Relaxed crystal structures

HgCdPCl (Pmma), relaxed in r2SCAN+rVV10:
{"group": "Pmma", "cell": {"a": 10.524, "b": 4.555, "c": 9.157}, "sites": [["Hg", "2a", 0, 0, 0], ["Hg", "2e", 0.25, 0, 0.271], ["Cd", "4j", 0.0728, 0.5, 0.7079], ["P", "4i", 0.0225, 0, 0.2621], ["Cl", "2f", 0.25, 0.5, 0.5123], ["Cl", "2f", 0.25, 0.5, 0.9184]]}

Ag2CdSnSe3S (Pc), relaxed in r2SCAN+rVV10:
{"group": "Pn", "cell": {"a": 8.457, "b": 7.289, "c": 6.922, "beta": 89.91}, "sites": [["Ag", "2a", 0.25, 0.3186, 0], ["Cd", "2a", 0.761, 0.322, -0.0127], ["Ag", "2a", 0.0247, 0.8677, -0.0159], ["Sn", "2a", 0.514, 0.8236, -0.0077], ["Se", "2a", 0.2674, 0.3285, 0.376], ["Se", "2a", 0.7664, 0.3363, 0.3703], ["Se", "2a", 0.0061, 0.8496, 0.3647], ["S", "2a", 0.5093, 0.8159, 0.3429]]}

Cd4BeTe5 (Imm2), relaxed in r2SCAN+rVV10:
{"group": "Imm2", "cell": {"a": 4.45, "b": 22.48, "c": 6.367}, "sites": [["Be", "2a", 0, 0, 0.01], ["Cd", "4d", 0, 0.1943, 0.0222], ["Cd", "4d", 0, 0.4081, 0.0152], ["Te", "2b", 0, 0.5, 0.7127], ["Te", "4d", 0, 0.3006, 0.7885], ["Te", "4d", 0, 0.0882, 0.7866]]}
